Relaxed structures from a DFT study of an adlayer of atomic I on Si/Ti-terminated C54-TiSi2(131) (axes a < b < c)

They can include metastable forms and reference structures, such as a clean host or a free molecule. Learned potentials proposed many of the starting structures, and made any amorphous part.

A slab (I5Si48Ti24), relaxed in rev-vdW-DF2 with the first 36 atoms held:
77
Lattice="11.2998 0 0 -0.3276 9.7828 0 0 0 22.5" pbc="T T F"
Ti 2.534 0.134 6.02
Si -0.004 1.211 6
Si 8.731 2.317 6.04
Ti 6.192 3.394 6.02
Si 3.653 4.472 6
Si 1.088 5.578 6.04
Ti 9.849 6.655 6.02
Si 7.311 7.733 6
Si 4.746 8.839 6.04
Si 6.667 0.95 6.576
Si 4.103 2.057 6.615
Ti 1.564 3.134 6.596
Si 10.325 4.211 6.576
Si 7.76 5.317 6.615
Ti 5.221 6.395 6.596
Si 2.682 7.472 6.576
Si 0.117 8.578 6.615
Ti 8.879 9.656 6.596
Si 4.083 0.167 8.302
Si 1.518 1.274 8.342
Ti 10.279 2.351 8.322
Si 7.74 3.428 8.302
Si 5.175 4.535 8.342
Ti 2.636 5.612 8.322
Si 0.098 6.689 8.302
Si 8.832 7.796 8.342
Ti 6.294 8.873 8.322
Si 8.189 1.013 8.918
Ti 5.651 2.09 8.898
Si 3.112 3.168 8.878
Si 0.547 4.274 8.918
Ti 9.308 5.351 8.898
Si 6.769 6.428 8.878
Si 4.204 7.535 8.918
Ti 1.666 8.612 8.898
Si 10.427 9.69 8.878
Si 0.503 2.388 10.611
Ti 10.369 7.833 10.63
Si 7.859 8.921 10.606
Si 5.585 0.253 10.676
Ti 3.043 1.334 10.701
Si 9.237 3.524 10.687
Ti 6.698 4.595 10.671
Si 4.174 5.663 10.657
Si 1.615 6.74 10.672
Si 3.186 8.625 11.129
Si 7.17 2.14 11.168
Ti 2.085 4.278 11.176
Si 10.881 5.38 11.195
Si 8.312 6.483 11.167
Ti 5.772 7.579 11.24
Si 0.638 9.751 11.184
Ti 9.727 1.059 11.305
Si 4.596 3.28 11.285
Si 0.623 7.806 12.785
Ti 7.16 0.253 12.876
Ti 10.777 3.497 12.905
Si 8.28 4.617 12.926
Si 9.356 8.926 12.944
Si 4.615 1.396 12.962
Si 1.992 2.475 13.01
Si 5.613 5.732 12.971
Ti 3.088 6.848 13.018
Si 4.662 8.796 13.228
Si 0.095 0.925 13.397
Si 8.552 2.223 13.398
Si 7.404 7.423 13.363
Si 3.545 4.33 13.46
Si 1.079 5.321 13.481
Ti 2.216 9.727 13.482
Ti 6.153 3.321 13.607
Ti 9.876 6.497 13.562
I 6.435 8.903 15.503
I 10.369 2.34 15.576
I 2.435 8.173 15.712
I 6.326 3.568 16.197
I 9.846 6.709 16.161

A slab (I5Si48Ti24), relaxed in rev-vdW-DF2 with the first 36 atoms held:
77
Lattice="11.2998 0 0 -0.3276 9.7828 0 0 0 22.5" pbc="T T F"
Ti 2.534 0.134 6.02
Si -0.004 1.211 6
Si 8.731 2.317 6.04
Ti 6.192 3.394 6.02
Si 3.653 4.472 6
Si 1.088 5.578 6.04
Ti 9.849 6.655 6.02
Si 7.311 7.733 6
Si 4.746 8.839 6.04
Si 6.667 0.95 6.576
Si 4.103 2.057 6.615
Ti 1.564 3.134 6.596
Si 10.325 4.211 6.576
Si 7.76 5.317 6.615
Ti 5.221 6.395 6.596
Si 2.682 7.472 6.576
Si 0.117 8.578 6.615
Ti 8.879 9.656 6.596
Si 4.083 0.167 8.302
Si 1.518 1.274 8.342
Ti 10.279 2.351 8.322
Si 7.74 3.428 8.302
Si 5.175 4.535 8.342
Ti 2.636 5.612 8.322
Si 0.098 6.689 8.302
Si 8.832 7.796 8.342
Ti 6.294 8.873 8.322
Si 8.189 1.013 8.918
Ti 5.651 2.09 8.898
Si 3.112 3.168 8.878
Si 0.547 4.274 8.918
Ti 9.308 5.351 8.898
Si 6.769 6.428 8.878
Si 4.204 7.535 8.918
Ti 1.666 8.612 8.898
Si 10.427 9.69 8.878
Si 0.523 2.398 10.617
Si 4.185 5.649 10.617
Si 7.826 8.905 10.622
Si 5.589 0.258 10.689
Ti 3.047 1.324 10.671
Si 9.244 3.5 10.672
Ti 6.714 4.57 10.654
Si 1.589 6.78 10.679
Ti 10.368 7.86 10.668
Si 10.854 5.387 11.149
Ti 9.736 1.039 11.159
Si 7.232 2.118 11.203
Si 4.652 3.218 11.179
Si 8.301 6.476 11.198
Si 3.194 8.646 11.165
Si 0.941 0.016 11.276
Ti 2.091 4.319 11.284
Ti 5.74 7.572 11.294
Ti 7.119 0.242 12.926
Si 4.63 1.333 12.929
Ti 10.766 3.503 12.868
Si 8.329 4.53 12.89
Si 5.668 5.655 12.941
Ti 3.13 6.744 12.896
Si 0.653 7.867 12.904
Si 9.324 9.005 12.946
Si 1.942 2.427 12.966
Si 3.728 4.133 13.388
Si 0.921 5.44 13.39
Si 7.39 7.419 13.367
Si 4.571 8.703 13.401
Si 11.171 1.05 13.506
Si 8.776 2.041 13.506
Ti 9.836 6.521 13.545
Ti 2.506 0.02 13.592
Ti 6.226 3.231 13.572
I 2.773 5.648 15.546
I 6.357 8.867 15.558
I 9.897 6.784 16.138
I 2.617 0.202 16.185
I 6.238 3.497 16.164

A slab (I5Si48Ti24), relaxed in rev-vdW-DF2 with the first 36 atoms held:
77
Lattice="11.2998 0 0 -0.3276 9.7828 0 0 0 22.5" pbc="T T F"
Ti 2.534 0.134 6.02
Si -0.004 1.211 6
Si 8.731 2.317 6.04
Ti 6.192 3.394 6.02
Si 3.653 4.472 6
Si 1.088 5.578 6.04
Ti 9.849 6.655 6.02
Si 7.311 7.733 6
Si 4.746 8.839 6.04
Si 6.667 0.95 6.576
Si 4.103 2.057 6.615
Ti 1.564 3.134 6.596
Si 10.325 4.211 6.576
Si 7.76 5.317 6.615
Ti 5.221 6.395 6.596
Si 2.682 7.472 6.576
Si 0.117 8.578 6.615
Ti 8.879 9.656 6.596
Si 4.083 0.167 8.302
Si 1.518 1.274 8.342
Ti 10.279 2.351 8.322
Si 7.74 3.428 8.302
Si 5.175 4.535 8.342
Ti 2.636 5.612 8.322
Si 0.098 6.689 8.302
Si 8.832 7.796 8.342
Ti 6.294 8.873 8.322
Si 8.189 1.013 8.918
Ti 5.651 2.09 8.898
Si 3.112 3.168 8.878
Si 0.547 4.274 8.918
Ti 9.308 5.351 8.898
Si 6.769 6.428 8.878
Si 4.204 7.535 8.918
Ti 1.666 8.612 8.898
Si 10.427 9.69 8.878
Si 0.518 2.396 10.607
Si 4.179 5.661 10.62
Si 7.841 8.919 10.609
Si 5.59 0.248 10.672
Ti 3.045 1.324 10.687
Si 9.239 3.507 10.671
Ti 6.708 4.585 10.663
Si 1.603 6.766 10.673
Ti 10.368 7.844 10.666
Si 7.193 2.119 11.166
Si 4.645 3.23 11.181
Si 10.848 5.377 11.16
Si 8.295 6.494 11.177
Si 3.216 8.641 11.151
Si 0.645 9.756 11.177
Ti 9.734 1.055 11.291
Ti 2.086 4.307 11.283
Ti 5.741 7.587 11.289
Ti 7.121 0.223 12.897
Ti 10.762 3.478 12.89
Si 8.292 4.598 12.905
Ti 3.12 6.763 12.916
Si 0.652 7.845 12.91
Si 9.301 8.948 12.948
Si 4.631 1.347 12.956
Si 1.982 2.432 12.984
Si 5.649 5.698 12.957
Si 0.089 0.889 13.407
Si 8.559 2.172 13.388
Si 3.732 4.164 13.358
Si 0.921 5.413 13.393
Si 7.39 7.408 13.374
Si 4.58 8.715 13.412
Ti 2.204 9.772 13.397
Ti 6.19 3.27 13.569
Ti 9.843 6.516 13.555
I 10.439 2.361 15.57
I 2.717 5.638 15.571
I 6.395 8.932 15.565
I 6.315 3.568 16.165
I 9.897 6.738 16.162

A slab (I5Si48Ti24), relaxed in rev-vdW-DF2 with the first 36 atoms held:
77
Lattice="11.2998 0 0 -0.3276 9.7828 0 0 0 22.5" pbc="T T F"
Ti 2.534 0.134 6.02
Si -0.004 1.211 6
Si 8.731 2.317 6.04
Ti 6.192 3.394 6.02
Si 3.653 4.472 6
Si 1.088 5.578 6.04
Ti 9.849 6.655 6.02
Si 7.311 7.733 6
Si 4.746 8.839 6.04
Si 6.667 0.95 6.576
Si 4.103 2.057 6.615
Ti 1.564 3.134 6.596
Si 10.325 4.211 6.576
Si 7.76 5.317 6.615
Ti 5.221 6.395 6.596
Si 2.682 7.472 6.576
Si 0.117 8.578 6.615
Ti 8.879 9.656 6.596
Si 4.083 0.167 8.302
Si 1.518 1.274 8.342
Ti 10.279 2.351 8.322
Si 7.74 3.428 8.302
Si 5.175 4.535 8.342
Ti 2.636 5.612 8.322
Si 0.098 6.689 8.302
Si 8.832 7.796 8.342
Ti 6.294 8.873 8.322
Si 8.189 1.013 8.918
Ti 5.651 2.09 8.898
Si 3.112 3.168 8.878
Si 0.547 4.274 8.918
Ti 9.308 5.351 8.898
Si 6.769 6.428 8.878
Si 4.204 7.535 8.918
Ti 1.666 8.612 8.898
Si 10.427 9.69 8.878
Ti 3.051 1.324 10.639
Si 0.534 2.394 10.611
Ti 6.73 4.571 10.645
Si 4.172 5.662 10.622
Si 5.586 0.223 10.689
Si 9.266 3.522 10.691
Si 1.592 6.771 10.69
Ti 10.364 7.846 10.657
Si 7.827 8.917 10.661
Si 7.163 2.105 11.138
Ti 9.748 1.05 11.239
Si 4.604 3.282 11.239
Ti 2.101 4.308 11.171
Si 10.872 5.412 11.209
Ti 5.729 7.547 11.245
Si 3.203 8.627 11.16
Si 0.667 9.739 11.178
Si 8.266 6.523 11.262
Si 4.594 1.361 12.795
Si 2.027 2.49 12.913
Ti 10.835 3.546 12.909
Si 5.666 5.656 12.914
Ti 3.174 6.793 12.944
Si 0.687 7.827 12.912
Ti 7.1 0.334 13.001
Si 8.269 4.664 12.958
Si 9.307 8.976 12.953
Si 8.648 2.293 13.233
Si 0.081 0.929 13.328
Si 7.27 7.566 13.422
Si 4.696 8.737 13.448
Ti 2.525 0.043 13.528
Ti 6.187 3.222 13.514
Si 3.615 4.29 13.455
Si 1.105 5.391 13.488
Ti 9.851 6.565 13.605
I 10.344 2.378 15.498
I 4.393 7.028 15.608
I 6.433 1.564 15.683
I 2.427 0.466 16.096
I 9.948 6.845 16.194

A slab (I6Si48Ti24), relaxed in rev-vdW-DF2 with the first 36 atoms held:
78
Lattice="11.2998 0 0 -0.3276 9.7828 0 0 0 22.5" pbc="T T F"
Ti 2.534 0.134 6.02
Si -0.004 1.211 6
Si 8.731 2.317 6.04
Ti 6.192 3.394 6.02
Si 3.653 4.472 6
Si 1.088 5.578 6.04
Ti 9.849 6.655 6.02
Si 7.311 7.733 6
Si 4.746 8.839 6.04
Si 6.667 0.95 6.576
Si 4.103 2.057 6.615
Ti 1.564 3.134 6.596
Si 10.325 4.211 6.576
Si 7.76 5.317 6.615
Ti 5.221 6.395 6.596
Si 2.682 7.472 6.576
Si 0.117 8.578 6.615
Ti 8.879 9.656 6.596
Si 4.083 0.167 8.302
Si 1.518 1.274 8.342
Ti 10.279 2.351 8.322
Si 7.74 3.428 8.302
Si 5.175 4.535 8.342
Ti 2.636 5.612 8.322
Si 0.098 6.689 8.302
Si 8.832 7.796 8.342
Ti 6.294 8.873 8.322
Si 8.189 1.013 8.918
Ti 5.651 2.09 8.898
Si 3.112 3.168 8.878
Si 0.547 4.274 8.918
Ti 9.308 5.351 8.898
Si 6.769 6.428 8.878
Si 4.204 7.535 8.918
Ti 1.666 8.612 8.898
Si 10.427 9.69 8.878
Si 0.522 2.394 10.613
Si 4.179 5.655 10.613
Si 7.837 8.916 10.613
Si 5.581 0.245 10.673
Ti 3.053 1.321 10.663
Si 9.239 3.506 10.673
Ti 6.71 4.582 10.663
Si 1.596 6.767 10.673
Ti 10.368 7.843 10.663
Si 7.192 2.115 11.161
Si 4.638 3.229 11.179
Si 10.85 5.376 11.161
Si 8.296 6.49 11.179
Si 3.207 8.636 11.161
Si 0.653 9.751 11.179
Ti 9.729 1.054 11.281
Ti 2.087 4.315 11.281
Ti 5.744 7.576 11.281
Ti 7.109 0.222 12.899
Si 4.633 1.331 12.909
Ti 10.766 3.483 12.899
Si 8.291 4.592 12.909
Ti 3.124 6.744 12.899
Si 0.648 7.853 12.909
Si 1.991 2.424 12.951
Si 5.649 5.685 12.951
Si 9.306 8.946 12.951
Si 0.065 0.889 13.381
Si 8.563 2.162 13.4
Si 3.723 4.15 13.381
Si 0.92 5.423 13.4
Si 7.38 7.411 13.381
Si 4.578 8.684 13.4
Ti 6.185 3.255 13.552
Ti 9.842 6.516 13.552
Ti 2.2 9.777 13.552
I 10.379 2.375 15.555
I 2.737 5.635 15.554
I 6.394 8.896 15.555
I 2.609 0.237 16.151
I 6.267 3.498 16.151
I 9.924 6.759 16.151

A slab (I6Si48Ti24), relaxed in rev-vdW-DF2 with the first 36 atoms held:
78
Lattice="11.2998 0 0 -0.3276 9.7828 0 0 0 22.5" pbc="T T F"
Ti 2.534 0.134 6.02
Si -0.004 1.211 6
Si 8.731 2.317 6.04
Ti 6.192 3.394 6.02
Si 3.653 4.472 6
Si 1.088 5.578 6.04
Ti 9.849 6.655 6.02
Si 7.311 7.733 6
Si 4.746 8.839 6.04
Si 6.667 0.95 6.576
Si 4.103 2.057 6.615
Ti 1.564 3.134 6.596
Si 10.325 4.211 6.576
Si 7.76 5.317 6.615
Ti 5.221 6.395 6.596
Si 2.682 7.472 6.576
Si 0.117 8.578 6.615
Ti 8.879 9.656 6.596
Si 4.083 0.167 8.302
Si 1.518 1.274 8.342
Ti 10.279 2.351 8.322
Si 7.74 3.428 8.302
Si 5.175 4.535 8.342
Ti 2.636 5.612 8.322
Si 0.098 6.689 8.302
Si 8.832 7.796 8.342
Ti 6.294 8.873 8.322
Si 8.189 1.013 8.918
Ti 5.651 2.09 8.898
Si 3.112 3.168 8.878
Si 0.547 4.274 8.918
Ti 9.308 5.351 8.898
Si 6.769 6.428 8.878
Si 4.204 7.535 8.918
Ti 1.666 8.612 8.898
Si 10.427 9.69 8.878
Si 0.523 2.383 10.627
Si 4.18 5.644 10.627
Si 7.838 8.905 10.627
Si 5.585 0.244 10.681
Ti 3.071 1.333 10.652
Si 9.243 3.505 10.681
Ti 6.728 4.594 10.652
Si 1.6 6.766 10.681
Ti 10.386 7.855 10.652
Si 7.161 2.132 11.136
Si 10.818 5.393 11.136
Si 3.176 8.654 11.136
Ti 9.719 1.03 11.217
Ti 2.077 4.291 11.216
Ti 5.735 7.551 11.217
Si 4.637 3.259 11.252
Si 8.294 6.52 11.252
Si 0.652 9.781 11.252
Ti 7.209 0.339 12.878
Si 4.609 1.425 12.928
Si 2.095 2.446 12.936
Ti 10.866 3.599 12.878
Si 8.267 4.686 12.928
Si 5.752 5.707 12.936
Ti 3.224 6.86 12.878
Si 0.625 7.947 12.928
Si 9.409 8.968 12.936
Si 8.75 2.359 13.232
Si 1.108 5.62 13.231
Si 4.765 8.881 13.232
Si 0.051 1.15 13.455
Si 3.708 4.411 13.455
Si 7.366 7.672 13.455
Ti 2.566 0.013 13.601
Ti 6.223 3.273 13.601
Ti 9.881 6.534 13.601
I 7.631 1.373 15.51
I -0.012 4.634 15.51
I 3.646 7.895 15.511
I 1.03 0.574 15.949
I 4.686 3.834 15.948
I 8.343 7.096 15.948

A slab (I7Si48Ti24), relaxed in rev-vdW-DF2 with the first 36 atoms held:
79
Lattice="11.2998 0 0 -0.3276 9.7828 0 0 0 22.5" pbc="T T F"
Ti 2.534 0.134 6.02
Si -0.004 1.211 6
Si 8.731 2.317 6.04
Ti 6.192 3.394 6.02
Si 3.653 4.472 6
Si 1.088 5.578 6.04
Ti 9.849 6.655 6.02
Si 7.311 7.733 6
Si 4.746 8.839 6.04
Si 6.667 0.95 6.576
Si 4.103 2.057 6.615
Ti 1.564 3.134 6.596
Si 10.325 4.211 6.576
Si 7.76 5.317 6.615
Ti 5.221 6.395 6.596
Si 2.682 7.472 6.576
Si 0.117 8.578 6.615
Ti 8.879 9.656 6.596
Si 4.083 0.167 8.302
Si 1.518 1.274 8.342
Ti 10.279 2.351 8.322
Si 7.74 3.428 8.302
Si 5.175 4.535 8.342
Ti 2.636 5.612 8.322
Si 0.098 6.689 8.302
Si 8.832 7.796 8.342
Ti 6.294 8.873 8.322
Si 8.189 1.013 8.918
Ti 5.651 2.09 8.898
Si 3.112 3.168 8.878
Si 0.547 4.274 8.918
Ti 9.308 5.351 8.898
Si 6.769 6.428 8.878
Si 4.204 7.535 8.918
Ti 1.666 8.612 8.898
Si 10.427 9.69 8.878
Si 0.523 2.389 10.602
Si 4.185 5.651 10.628
Ti 10.384 7.824 10.638
Si 7.842 8.912 10.614
Si 5.574 0.243 10.681
Ti 3.056 1.312 10.653
Si 9.242 3.509 10.669
Ti 6.718 4.584 10.654
Si 1.591 6.752 10.68
Si 7.169 2.118 11.147
Si 3.193 8.624 11.138
Si 4.627 3.244 11.198
Si 10.869 5.374 11.182
Si 8.299 6.501 11.198
Si 0.653 9.742 11.19
Ti 9.714 1.057 11.292
Ti 2.09 4.311 11.277
Ti 5.746 7.578 11.321
Ti 7.146 0.258 12.91
Si 1.99 2.42 12.89
Ti 10.783 3.497 12.879
Si 8.303 4.618 12.895
Ti 3.158 6.787 12.873
Si 0.688 7.824 12.898
Si 9.36 8.892 12.898
Si 4.573 1.448 12.986
Si 5.678 5.684 12.969
Si 4.598 8.819 13.317
Si 0.041 0.908 13.365
Si 8.566 2.234 13.364
Si 3.652 4.214 13.473
Si 1.028 5.371 13.513
Si 7.419 7.449 13.458
Ti 2.495 0.027 13.551
Ti 6.192 3.289 13.553
Ti 9.89 6.493 13.561
I 10.273 2.408 15.511
I 4.129 7.228 15.49
I 7.124 9.335 15.572
I 2.275 4.261 15.861
I 2.208 0.399 16.128
I 6.337 3.519 16.143
I 10.065 6.638 16.16

A slab (I7Si48Ti24), relaxed in rev-vdW-DF2 with the first 36 atoms held:
79
Lattice="11.2998 0 0 -0.3276 9.7828 0 0 0 22.5" pbc="T T F"
Ti 2.534 0.134 6.02
Si -0.004 1.211 6
Si 8.731 2.317 6.04
Ti 6.192 3.394 6.02
Si 3.653 4.472 6
Si 1.088 5.578 6.04
Ti 9.849 6.655 6.02
Si 7.311 7.733 6
Si 4.746 8.839 6.04
Si 6.667 0.95 6.576
Si 4.103 2.057 6.615
Ti 1.564 3.134 6.596
Si 10.325 4.211 6.576
Si 7.76 5.317 6.615
Ti 5.221 6.395 6.596
Si 2.682 7.472 6.576
Si 0.117 8.578 6.615
Ti 8.879 9.656 6.596
Si 4.083 0.167 8.302
Si 1.518 1.274 8.342
Ti 10.279 2.351 8.322
Si 7.74 3.428 8.302
Si 5.175 4.535 8.342
Ti 2.636 5.612 8.322
Si 0.098 6.689 8.302
Si 8.832 7.796 8.342
Ti 6.294 8.873 8.322
Si 8.189 1.013 8.918
Ti 5.651 2.09 8.898
Si 3.112 3.168 8.878
Si 0.547 4.274 8.918
Ti 9.308 5.351 8.898
Si 6.769 6.428 8.878
Si 4.204 7.535 8.918
Ti 1.666 8.612 8.898
Si 10.427 9.69 8.878
Si 5.612 0.211 10.614
Si 0.519 2.387 10.614
Si 4.179 5.66 10.613
Si 7.854 8.906 10.601
Ti 3.056 1.318 10.684
Si 9.222 3.511 10.676
Ti 6.703 4.579 10.668
Si 1.592 6.772 10.685
Ti 10.374 7.845 10.656
Si 10.847 5.37 11.145
Si 7.186 2.122 11.167
Si 4.632 3.235 11.223
Si 8.302 6.48 11.168
Si 3.21 8.635 11.168
Si 0.655 9.75 11.213
Ti 9.721 1.058 11.292
Ti 2.081 4.317 11.281
Ti 5.752 7.572 11.283
Si 4.74 1.224 12.774
Ti 7.135 0.191 12.866
Si 1.955 2.419 12.929
Ti 10.745 3.487 12.892
Si 8.267 4.588 12.922
Ti 3.124 6.761 12.898
Si 0.655 7.864 12.919
Si 5.668 5.681 12.958
Si 9.334 8.936 12.956
Si 0.047 0.903 13.416
Si 8.527 2.169 13.413
Si 3.702 4.228 13.353
Si 0.911 5.435 13.384
Si 7.4 7.395 13.364
Si 4.612 8.655 13.429
Ti 9.847 6.502 13.519
Ti 6.123 3.224 13.635
Ti 2.538 0.021 13.657
I 4.225 1.799 15.493
I 2.739 5.651 15.543
I 6.45 8.818 15.539
I 10.373 2.404 15.55
I 6.827 4.145 16.109
I 9.858 6.695 16.106
I 1.419 9.194 16.191

A slab (I7Si48Ti24), relaxed in rev-vdW-DF2 with the first 36 atoms held:
79
Lattice="11.2998 0 0 -0.3276 9.7828 0 0 0 22.5" pbc="T T F"
Ti 2.534 0.134 6.02
Si -0.004 1.211 6
Si 8.731 2.317 6.04
Ti 6.192 3.394 6.02
Si 3.653 4.472 6
Si 1.088 5.578 6.04
Ti 9.849 6.655 6.02
Si 7.311 7.733 6
Si 4.746 8.839 6.04
Si 6.667 0.95 6.576
Si 4.103 2.057 6.615
Ti 1.564 3.134 6.596
Si 10.325 4.211 6.576
Si 7.76 5.317 6.615
Ti 5.221 6.395 6.596
Si 2.682 7.472 6.576
Si 0.117 8.578 6.615
Ti 8.879 9.656 6.596
Si 4.083 0.167 8.302
Si 1.518 1.274 8.342
Ti 10.279 2.351 8.322
Si 7.74 3.428 8.302
Si 5.175 4.535 8.342
Ti 2.636 5.612 8.322
Si 0.098 6.689 8.302
Si 8.832 7.796 8.342
Ti 6.294 8.873 8.322
Si 8.189 1.013 8.918
Ti 5.651 2.09 8.898
Si 3.112 3.168 8.878
Si 0.547 4.274 8.918
Ti 9.308 5.351 8.898
Si 6.769 6.428 8.878
Si 4.204 7.535 8.918
Ti 1.666 8.612 8.898
Si 10.427 9.69 8.878
Ti 3.07 1.306 10.64
Si 0.533 2.392 10.609
Si 4.184 5.649 10.606
Si 7.846 8.898 10.61
Si 5.564 0.214 10.666
Si 9.237 3.509 10.677
Ti 6.718 4.579 10.654
Si 1.597 6.769 10.671
Ti 10.369 7.851 10.669
Si 7.157 2.099 11.109
Si 4.641 3.224 11.196
Si 10.827 5.383 11.152
Si 8.289 6.496 11.2
Si 3.22 8.631 11.181
Si 0.664 9.76 11.192
Ti 9.738 1.045 11.299
Ti 2.075 4.318 11.302
Ti 5.751 7.564 11.286
Ti 7.135 0.249 12.821
Si 4.659 1.303 12.874
Si 2.038 2.369 12.909
Ti 10.818 3.52 12.9
Si 5.655 5.669 12.908
Ti 3.143 6.753 12.88
Si 0.662 7.883 12.904
Si 8.204 4.741 13.032
Si 9.321 8.949 12.97
Si 8.58 2.37 13.155
Si 3.713 4.154 13.377
Si 0.921 5.498 13.369
Si 0.098 0.919 13.455
Si 7.313 7.495 13.492
Si 4.676 8.637 13.497
Ti 9.855 6.556 13.568
Ti 2.249 9.756 13.564
Ti 6.159 3.24 13.67
I 7.68 1.108 15.381
I 2.628 5.689 15.497
I 11.009 2.713 15.562
I 5.998 7.651 15.879
I 2.772 0.132 16.164
I 5.691 3.914 16.229
I 10.022 6.803 16.162

A slab (I8Si48Ti24), relaxed in rev-vdW-DF2 with the first 36 atoms held:
80
Lattice="11.2998 0 0 -0.3276 9.7828 0 0 0 22.5" pbc="T T F"
Ti 2.534 0.134 6.02
Si -0.004 1.211 6
Si 8.731 2.317 6.04
Ti 6.192 3.394 6.02
Si 3.653 4.472 6
Si 1.088 5.578 6.04
Ti 9.849 6.655 6.02
Si 7.311 7.733 6
Si 4.746 8.839 6.04
Si 6.667 0.95 6.576
Si 4.103 2.057 6.615
Ti 1.564 3.134 6.596
Si 10.325 4.211 6.576
Si 7.76 5.317 6.615
Ti 5.221 6.395 6.596
Si 2.682 7.472 6.576
Si 0.117 8.578 6.615
Ti 8.879 9.656 6.596
Si 4.083 0.167 8.302
Si 1.518 1.274 8.342
Ti 10.279 2.351 8.322
Si 7.74 3.428 8.302
Si 5.175 4.535 8.342
Ti 2.636 5.612 8.322
Si 0.098 6.689 8.302
Si 8.832 7.796 8.342
Ti 6.294 8.873 8.322
Si 8.189 1.013 8.918
Ti 5.651 2.09 8.898
Si 3.112 3.168 8.878
Si 0.547 4.274 8.918
Ti 9.308 5.351 8.898
Si 6.769 6.428 8.878
Si 4.204 7.535 8.918
Ti 1.666 8.612 8.898
Si 10.427 9.69 8.878
Si 0.511 2.397 10.636
Ti 6.733 4.569 10.623
Si 4.213 5.65 10.587
Si 1.613 6.753 10.639
Ti 10.388 7.833 10.641
Si 7.814 8.887 10.628
Si 5.551 0.254 10.707
Ti 3.048 1.322 10.665
Si 9.232 3.496 10.689
Si 7.179 2.092 11.128
Si 4.661 3.216 11.147
Si 10.81 5.374 11.146
Ti 9.698 1.026 11.213
Si 3.168 8.673 11.2
Si 0.93 0.017 11.271
Ti 2.11 4.313 11.253
Si 8.291 6.498 11.274
Ti 5.707 7.586 11.375
Ti 3.225 6.766 12.83
Si 0.717 7.878 12.848
Ti 7.15 0.305 12.904
Si 4.599 1.312 12.947
Ti 10.791 3.575 12.936
Si 8.262 4.648 12.907
Si 5.732 5.618 12.878
Si 9.368 8.947 12.917
Si 1.98 2.434 12.95
Si 1.031 5.538 13.243
Si 8.687 2.246 13.346
Si 3.745 4.153 13.339
Si 11.22 1.073 13.405
Si 7.358 7.641 13.434
Ti 6.185 3.249 13.51
Ti 9.904 6.504 13.693
Si 4.58 8.784 13.673
Ti 2.404 0.04 13.765
I 2.823 5.607 15.411
I 8.477 0.728 15.511
I 10.501 4.245 15.621
I 0.21 8.105 15.716
I 7.874 6.859 15.811
I 2.205 1.686 15.995
I 5.895 3.472 16.09
I 4.654 8.839 16.244

A slab (I8Si48Ti24), relaxed in rev-vdW-DF2 with the first 36 atoms held:
80
Lattice="11.2998 0 0 -0.3276 9.7828 0 0 0 22.5" pbc="T T F"
Ti 2.534 0.134 6.02
Si -0.004 1.211 6
Si 8.731 2.317 6.04
Ti 6.192 3.394 6.02
Si 3.653 4.472 6
Si 1.088 5.578 6.04
Ti 9.849 6.655 6.02
Si 7.311 7.733 6
Si 4.746 8.839 6.04
Si 6.667 0.95 6.576
Si 4.103 2.057 6.615
Ti 1.564 3.134 6.596
Si 10.325 4.211 6.576
Si 7.76 5.317 6.615
Ti 5.221 6.395 6.596
Si 2.682 7.472 6.576
Si 0.117 8.578 6.615
Ti 8.879 9.656 6.596
Si 4.083 0.167 8.302
Si 1.518 1.274 8.342
Ti 10.279 2.351 8.322
Si 7.74 3.428 8.302
Si 5.175 4.535 8.342
Ti 2.636 5.612 8.322
Si 0.098 6.689 8.302
Si 8.832 7.796 8.342
Ti 6.294 8.873 8.322
Si 8.189 1.013 8.918
Ti 5.651 2.09 8.898
Si 3.112 3.168 8.878
Si 0.547 4.274 8.918
Ti 9.308 5.351 8.898
Si 6.769 6.428 8.878
Si 4.204 7.535 8.918
Ti 1.666 8.612 8.898
Si 10.427 9.69 8.878
Si 0.544 2.376 10.607
Ti 6.714 4.569 10.63
Si 4.161 5.644 10.618
Ti 10.369 7.85 10.638
Si 7.843 8.931 10.646
Si 5.576 0.249 10.694
Ti 3.086 1.321 10.663
Si 9.234 3.491 10.664
Si 1.588 6.751 10.669
Si 10.829 5.384 11.126
Si 8.298 6.48 11.106
Si 3.145 8.624 11.128
Si 7.134 2.11 11.166
Ti 2.058 4.295 11.238
Ti 5.748 7.568 11.237
Si 0.659 9.763 11.243
Ti 9.755 1.035 11.267
Si 4.611 3.277 11.287
Ti 10.872 3.59 12.847
Si 8.229 4.72 12.922
Si 5.603 5.668 12.858
Ti 3.144 6.821 12.925
Si 0.587 7.933 12.898
Si 9.342 8.941 12.908
Si 4.627 1.425 12.997
Si 2.09 2.445 12.973
Ti 7.202 0.314 13.075
Si 8.704 2.414 13.165
Si 4.639 8.841 13.194
Si 7.375 7.414 13.288
Si 0.054 1.118 13.382
Si 1.019 5.556 13.354
Si 3.626 4.349 13.505
Ti 9.823 6.555 13.52
Ti 6.19 3.329 13.673
Ti 2.213 9.749 13.731
I 6.174 8.396 15.44
I 0.719 3.952 15.493
I 7.914 1.838 15.558
I 2.544 7.446 15.595
I 0.19 0.397 15.823
I 3.875 1.228 15.946
I 5.599 4.679 16.053
I 9.413 6.649 16.107
